Relaxed structures from a DFT study of Mo(N(CH3)2)2N adsorbed on Mo/N-terminated β-Mo2N(001)

They can include metastable forms and reference structures, such as a clean host or a free molecule. Learned potentials proposed many of the starting structures, and made any amorphous part.

A slab (C4H12Mo73N39), relaxed in rev-vdW-DF2 with the first 72 atoms held:
128
Lattice="12.0037 0 0 -3.0009 9.0027 0 0 0 27.5" pbc="T T F"
Mo 1.511 1.5 6
Mo 7.512 1.5 6
Mo -1.49 4.501 6
Mo 4.511 4.501 6
Mo 1.51 7.502 6
Mo 7.512 7.502 6
N 0.01 0 6.094
N 6.012 0 6.094
N 3.011 3.001 6.094
N 9.013 3.001 6.094
N 0.01 6.002 6.094
N 6.012 6.002 6.094
Mo 4.511 1.5 6.189
Mo 10.513 1.5 6.189
Mo 1.511 4.501 6.189
Mo 7.512 4.501 6.189
Mo -1.49 7.502 6.189
Mo 4.511 7.502 6.189
Mo 3.011 0 7.997
Mo 9.013 0 7.997
Mo 0.01 3.001 7.997
Mo 6.012 3.001 7.997
Mo 3.011 6.002 7.997
Mo 9.013 6.002 7.997
N 1.511 1.5 8.091
N 7.512 1.5 8.091
N -1.49 4.501 8.091
N 4.511 4.501 8.091
N 1.51 7.502 8.091
N 7.512 7.502 8.091
Mo 0.01 0 8.185
Mo 6.012 0 8.185
Mo 3.011 3.001 8.185
Mo 9.013 3.001 8.185
Mo 0.01 6.002 8.185
Mo 6.012 6.002 8.185
Mo 4.511 1.5 9.993
Mo 10.513 1.5 9.993
Mo 1.511 4.501 9.993
Mo 7.512 4.501 9.993
Mo -1.49 7.502 9.993
Mo 4.511 7.502 9.993
N 3.011 0 10.088
N 9.013 0 10.088
N 0.01 3.001 10.088
N 6.012 3.001 10.088
N 3.011 6.002 10.088
N 9.013 6.002 10.088
Mo 1.511 1.5 10.182
Mo 7.512 1.5 10.182
Mo -1.49 4.501 10.182
Mo 4.511 4.501 10.182
Mo 1.51 7.502 10.182
Mo 7.512 7.502 10.182
Mo 0.01 0 11.99
Mo 6.012 0 11.99
Mo 3.011 3.001 11.99
Mo 9.013 3.001 11.99
Mo 0.01 6.002 11.99
Mo 6.012 6.002 11.99
N 4.511 1.5 12.084
N 10.513 1.5 12.084
N 1.511 4.501 12.084
N 7.512 4.501 12.084
N -1.49 7.502 12.084
N 4.511 7.502 12.084
Mo 3.011 0 12.178
Mo 9.013 0 12.178
Mo 0.01 3.001 12.178
Mo 6.012 3.001 12.178
Mo 3.011 6.002 12.178
Mo 9.013 6.002 12.178
N 5.997 0.014 14.046
N 3.009 3.002 14.049
N 9.014 2.994 14.044
N 6.005 6.006 14.044
Mo 7.536 1.513 14.124
Mo 4.522 4.53 14.121
N 0.012 5.998 14.057
N -2.983 8.991 14.053
Mo 1.514 1.496 14.159
Mo 4.465 1.465 14.242
Mo 7.538 4.527 14.24
Mo 10.49 4.481 14.15
Mo 1.498 7.513 14.159
Mo 7.5 7.473 14.152
Mo 10.519 1.489 14.255
Mo 1.51 4.501 14.257
Mo -1.462 7.522 14.254
Mo 4.512 7.523 14.253
Mo 0.025 0.034 16.046
Mo 0.016 2.997 15.974
Mo 2.98 2.988 16.041
Mo 2.985 6 15.964
Mo 8.973 5.954 16.024
Mo 0.001 9.001 15.978
Mo 3.007 8.967 16.035
Mo 6.005 8.984 15.963
Mo 6.019 3.01 16.065
Mo 0.04 6.026 16.052
N 7.541 1.444 16.221
Mo 8.994 3.086 16.172
N 4.444 4.536 16.215
Mo 6.092 5.976 16.172
N -1.43 4.521 16.258
N 7.548 7.542 16.268
N 1.515 1.5 16.353
N 1.5 7.525 16.355
N 6.081 3.062 18.107
Mo 7.301 4.293 18.094
N 9.044 3.106 18.375
N 6.073 6.007 18.373
H 8.09 1.225 18.595
H 4.211 5.011 18.584
H 10.164 4.894 18.682
H 7.838 7.159 18.694
H -0.917 3.392 18.937
H 9.839 1.255 19.032
H 4.187 6.763 18.998
H 6.313 8.03 18.995
C 8.885 1.816 19.068
C 10.093 3.867 19.073
C 4.776 5.826 19.052
C 6.818 7.051 19.094
H 8.616 1.969 20.131
H 4.926 5.574 20.119
H 9.883 3.903 20.159
H 6.872 6.81 20.173

A slab (C4H12Mo73N39), relaxed in rev-vdW-DF2 with the first 72 atoms held:
128
Lattice="12.0037 0 0 -3.0009 9.0027 0 0 0 27.5" pbc="T T F"
Mo 1.511 1.5 6
Mo 7.512 1.5 6
Mo -1.49 4.501 6
Mo 4.511 4.501 6
Mo 1.51 7.502 6
Mo 7.512 7.502 6
N 0.01 0 6.094
N 6.012 0 6.094
N 3.011 3.001 6.094
N 9.013 3.001 6.094
N 0.01 6.002 6.094
N 6.012 6.002 6.094
Mo 4.511 1.5 6.189
Mo 10.513 1.5 6.189
Mo 1.511 4.501 6.189
Mo 7.512 4.501 6.189
Mo -1.49 7.502 6.189
Mo 4.511 7.502 6.189
Mo 3.011 0 7.997
Mo 9.013 0 7.997
Mo 0.01 3.001 7.997
Mo 6.012 3.001 7.997
Mo 3.011 6.002 7.997
Mo 9.013 6.002 7.997
N 1.511 1.5 8.091
N 7.512 1.5 8.091
N -1.49 4.501 8.091
N 4.511 4.501 8.091
N 1.51 7.502 8.091
N 7.512 7.502 8.091
Mo 0.01 0 8.185
Mo 6.012 0 8.185
Mo 3.011 3.001 8.185
Mo 9.013 3.001 8.185
Mo 0.01 6.002 8.185
Mo 6.012 6.002 8.185
Mo 4.511 1.5 9.993
Mo 10.513 1.5 9.993
Mo 1.511 4.501 9.993
Mo 7.512 4.501 9.993
Mo -1.49 7.502 9.993
Mo 4.511 7.502 9.993
N 3.011 0 10.088
N 9.013 0 10.088
N 0.01 3.001 10.088
N 6.012 3.001 10.088
N 3.011 6.002 10.088
N 9.013 6.002 10.088
Mo 1.511 1.5 10.182
Mo 7.512 1.5 10.182
Mo -1.49 4.501 10.182
Mo 4.511 4.501 10.182
Mo 1.51 7.502 10.182
Mo 7.512 7.502 10.182
Mo 0.01 0 11.99
Mo 6.012 0 11.99
Mo 3.011 3.001 11.99
Mo 9.013 3.001 11.99
Mo 0.01 6.002 11.99
Mo 6.012 6.002 11.99
N 4.511 1.5 12.084
N 10.513 1.5 12.084
N 1.511 4.501 12.084
N 7.512 4.501 12.084
N -1.49 7.502 12.084
N 4.511 7.502 12.084
Mo 3.011 0 12.178
Mo 9.013 0 12.178
Mo 0.01 3.001 12.178
Mo 6.012 3.001 12.178
Mo 3.011 6.002 12.178
Mo 9.013 6.002 12.178
N 3.003 2.994 14.048
N 0.028 5.984 14.047
N -2.993 8.994 14.041
N 6.014 0 14.053
Mo 7.526 1.503 14.116
N 9.011 3.012 14.052
N 6.004 6.009 14.06
Mo 1.485 1.484 14.154
Mo 10.48 1.453 14.232
Mo 1.574 4.544 14.236
Mo 4.497 4.521 14.154
Mo 10.501 4.47 14.164
Mo -1.468 7.479 14.245
Mo 1.521 7.498 14.155
Mo 7.49 7.549 14.162
Mo 4.508 1.497 14.256
Mo 7.529 4.5 14.262
Mo 4.489 7.481 14.256
Mo 3.043 0.009 15.965
Mo 3.077 3.011 16.04
Mo 5.994 3.031 15.971
Mo 0.02 6.017 16.033
Mo 3.016 6.01 15.981
Mo 9.021 6.013 15.971
Mo 2.961 8.957 16.049
Mo 9.051 0.114 16.078
Mo 9.074 2.864 16.128
Mo 0.041 3.05 16.118
Mo 6.022 5.948 16.053
Mo 9.014 8.938 16.147
N 7.361 1.512 16.197
N 1.593 1.487 16.251
N 10.471 4.552 16.268
N 7.463 7.463 16.273
N 4.496 4.531 16.357
N 1.5 7.466 16.36
N 9.433 1.494 17.721
Mo 11.162 1.52 18.106
N 0.163 3.336 18.343
N -2.858 8.695 18.366
H 2.139 0.447 18.474
H 2.121 2.491 18.496
H 10.382 4.447 18.677
H 7.314 7.668 18.719
H 2.017 4.249 18.806
H -0.108 5.391 18.832
H 8.775 6.648 18.831
H -1.045 7.718 18.844
C 1.502 3.278 18.953
C -0.583 4.404 19.026
C -1.516 8.713 18.966
C 8.359 7.656 19.051
H 1.44 3.08 20.042
H -1.559 8.947 20.048
H -0.572 4.239 20.12
H 8.395 7.806 20.146

A slab (C4H12Mo73N39), relaxed in rev-vdW-DF2 with the first 72 atoms held:
128
Lattice="12.0037 0 0 -3.0009 9.0027 0 0 0 27.5" pbc="T T F"
Mo 1.511 1.5 6
Mo 7.512 1.5 6
Mo -1.49 4.501 6
Mo 4.511 4.501 6
Mo 1.51 7.502 6
Mo 7.512 7.502 6
N 0.01 0 6.094
N 6.012 0 6.094
N 3.011 3.001 6.094
N 9.013 3.001 6.094
N 0.01 6.002 6.094
N 6.012 6.002 6.094
Mo 4.511 1.5 6.189
Mo 10.513 1.5 6.189
Mo 1.511 4.501 6.189
Mo 7.512 4.501 6.189
Mo -1.49 7.502 6.189
Mo 4.511 7.502 6.189
Mo 3.011 0 7.997
Mo 9.013 0 7.997
Mo 0.01 3.001 7.997
Mo 6.012 3.001 7.997
Mo 3.011 6.002 7.997
Mo 9.013 6.002 7.997
N 1.511 1.5 8.091
N 7.512 1.5 8.091
N -1.49 4.501 8.091
N 4.511 4.501 8.091
N 1.51 7.502 8.091
N 7.512 7.502 8.091
Mo 0.01 0 8.185
Mo 6.012 0 8.185
Mo 3.011 3.001 8.185
Mo 9.013 3.001 8.185
Mo 0.01 6.002 8.185
Mo 6.012 6.002 8.185
Mo 4.511 1.5 9.993
Mo 10.513 1.5 9.993
Mo 1.511 4.501 9.993
Mo 7.512 4.501 9.993
Mo -1.49 7.502 9.993
Mo 4.511 7.502 9.993
N 3.011 0 10.088
N 9.013 0 10.088
N 0.01 3.001 10.088
N 6.012 3.001 10.088
N 3.011 6.002 10.088
N 9.013 6.002 10.088
Mo 1.511 1.5 10.182
Mo 7.512 1.5 10.182
Mo -1.49 4.501 10.182
Mo 4.511 4.501 10.182
Mo 1.51 7.502 10.182
Mo 7.512 7.502 10.182
Mo 0.01 0 11.99
Mo 6.012 0 11.99
Mo 3.011 3.001 11.99
Mo 9.013 3.001 11.99
Mo 0.01 6.002 11.99
Mo 6.012 6.002 11.99
N 4.511 1.5 12.084
N 10.513 1.5 12.084
N 1.511 4.501 12.084
N 7.512 4.501 12.084
N -1.49 7.502 12.084
N 4.511 7.502 12.084
Mo 3.011 0 12.178
Mo 9.013 0 12.178
Mo 0.01 3.001 12.178
Mo 6.012 3.001 12.178
Mo 3.011 6.002 12.178
Mo 9.013 6.002 12.178
N 6.013 -0.001 14.021
N -0.004 6.016 14.049
N 0.013 0.002 14.057
Mo 7.49 1.496 14.13
N 3.003 3.009 14.057
N 9.011 2.998 14.054
N 6.02 5.986 14.053
Mo 1.515 7.527 14.128
Mo 1.511 1.516 14.16
Mo 4.526 1.485 14.242
Mo 4.496 4.497 14.158
Mo 10.497 4.514 14.155
Mo 7.517 7.499 14.158
Mo 10.511 1.497 14.259
Mo 1.518 4.522 14.251
Mo 7.548 4.528 14.256
Mo -1.524 7.477 14.256
Mo 4.512 7.482 14.254
Mo 9.026 0.012 15.972
Mo -0.002 3.013 15.989
Mo 9.066 3.022 16.048
Mo 0.001 5.944 16.042
Mo 2.993 5.995 15.981
Mo 6.019 6.032 16.043
Mo 9.008 6.013 15.983
Mo 3.015 0.048 16.148
Mo 5.962 0.035 16.137
Mo 3.076 2.945 16.061
Mo 5.973 2.986 16.146
Mo 8.972 8.996 16.053
N 7.572 1.506 16.231
N 1.483 7.454 16.236
N 1.447 1.537 16.268
N 4.491 4.554 16.277
N -1.506 4.521 16.358
N 7.511 7.497 16.353
Mo 4.683 1.329 18.111
N 5.899 0.101 18.195
N 2.98 0.088 18.373
N 5.948 3.015 18.37
H 7.757 1.93 18.623
H 1.03 7.262 18.628
H 1.763 1.814 18.68
H 4.249 4.268 18.685
H 0.912 0.261 18.886
H 7.88 3.701 18.936
H 5.822 5.087 18.883
H -0.743 7.173 18.941
C 7.244 2.8 19.046
C 1.877 0.786 19.055
C 5.276 4.135 19.054
C 0.17 7.793 19.051
H 2.058 0.812 20.145
H 7.089 2.62 20.127
H 5.253 3.956 20.145
H 0.354 7.947 20.131

A slab (C4H12Mo73N39), relaxed in rev-vdW-DF2 with the first 72 atoms held:
128
Lattice="12.0037 0 0 -3.0009 9.0027 0 0 0 27.5" pbc="T T F"
Mo 1.511 1.5 6
Mo 7.512 1.5 6
Mo -1.49 4.501 6
Mo 4.511 4.501 6
Mo 1.51 7.502 6
Mo 7.512 7.502 6
N 0.01 0 6.094
N 6.012 0 6.094
N 3.011 3.001 6.094
N 9.013 3.001 6.094
N 0.01 6.002 6.094
N 6.012 6.002 6.094
Mo 4.511 1.5 6.189
Mo 10.513 1.5 6.189
Mo 1.511 4.501 6.189
Mo 7.512 4.501 6.189
Mo -1.49 7.502 6.189
Mo 4.511 7.502 6.189
Mo 3.011 0 7.997
Mo 9.013 0 7.997
Mo 0.01 3.001 7.997
Mo 6.012 3.001 7.997
Mo 3.011 6.002 7.997
Mo 9.013 6.002 7.997
N 1.511 1.5 8.091
N 7.512 1.5 8.091
N -1.49 4.501 8.091
N 4.511 4.501 8.091
N 1.51 7.502 8.091
N 7.512 7.502 8.091
Mo 0.01 0 8.185
Mo 6.012 0 8.185
Mo 3.011 3.001 8.185
Mo 9.013 3.001 8.185
Mo 0.01 6.002 8.185
Mo 6.012 6.002 8.185
Mo 4.511 1.5 9.993
Mo 10.513 1.5 9.993
Mo 1.511 4.501 9.993
Mo 7.512 4.501 9.993
Mo -1.49 7.502 9.993
Mo 4.511 7.502 9.993
N 3.011 0 10.088
N 9.013 0 10.088
N 0.01 3.001 10.088
N 6.012 3.001 10.088
N 3.011 6.002 10.088
N 9.013 6.002 10.088
Mo 1.511 1.5 10.182
Mo 7.512 1.5 10.182
Mo -1.49 4.501 10.182
Mo 4.511 4.501 10.182
Mo 1.51 7.502 10.182
Mo 7.512 7.502 10.182
Mo 0.01 0 11.99
Mo 6.012 0 11.99
Mo 3.011 3.001 11.99
Mo 9.013 3.001 11.99
Mo 0.01 6.002 11.99
Mo 6.012 6.002 11.99
N 4.511 1.5 12.084
N 10.513 1.5 12.084
N 1.511 4.501 12.084
N 7.512 4.501 12.084
N -1.49 7.502 12.084
N 4.511 7.502 12.084
Mo 3.011 0 12.178
Mo 9.013 0 12.178
Mo 0.01 3.001 12.178
Mo 6.012 3.001 12.178
Mo 3.011 6.002 12.178
Mo 9.013 6.002 12.178
N 9 3.015 14.049
N 0.012 6.001 14.021
N 0.002 0.007 14.057
N 3.02 2.985 14.053
Mo -1.486 4.527 14.128
N 6.016 6.003 14.057
Mo 1.489 7.498 14.13
N 3.01 9 14.053
Mo 1.494 1.496 14.158
Mo 7.496 1.514 14.155
Mo 4.516 4.498 14.159
Mo -1.475 7.487 14.242
Mo 7.513 7.517 14.161
Mo 4.548 1.527 14.256
Mo 10.521 1.52 14.251
Mo 1.512 4.481 14.254
Mo 7.479 4.476 14.256
Mo 4.51 7.498 14.259
Mo 6.066 0.021 16.048
Mo 9.001 0.012 15.989
Mo 9.004 2.943 16.041
Mo -0.007 2.995 15.981
Mo 3.018 3.03 16.043
Mo 6.008 3.012 15.983
Mo 3.024 6.013 15.973
Mo -0.038 6.037 16.137
Mo 5.972 5.995 16.053
Mo 9.018 6.05 16.148
Mo -2.926 8.945 16.062
Mo -0.029 8.988 16.145
N 10.487 4.453 16.235
N 1.571 7.509 16.231
N 1.49 1.553 16.277
N 7.449 7.538 16.269
N 7.497 1.52 16.358
N 4.511 4.495 16.352
Mo -1.319 7.331 18.112
N -0.102 6.103 18.194
N 2.948 0.016 18.37
N 8.986 6.085 18.372
H 10.046 4.261 18.619
H 1.753 7.927 18.62
H 1.253 1.274 18.686
H 7.758 7.802 18.684
H 4.884 0.697 18.925
H 2.828 2.089 18.88
H 8.276 4.163 18.938
H 6.919 6.244 18.894
C 9.185 4.787 19.046
C 1.244 8.801 19.042
C 2.28 1.138 19.054
C 7.881 6.776 19.058
H 2.259 0.962 20.145
H 9.373 4.938 20.126
H 8.065 6.802 20.149
H 1.093 8.625 20.124
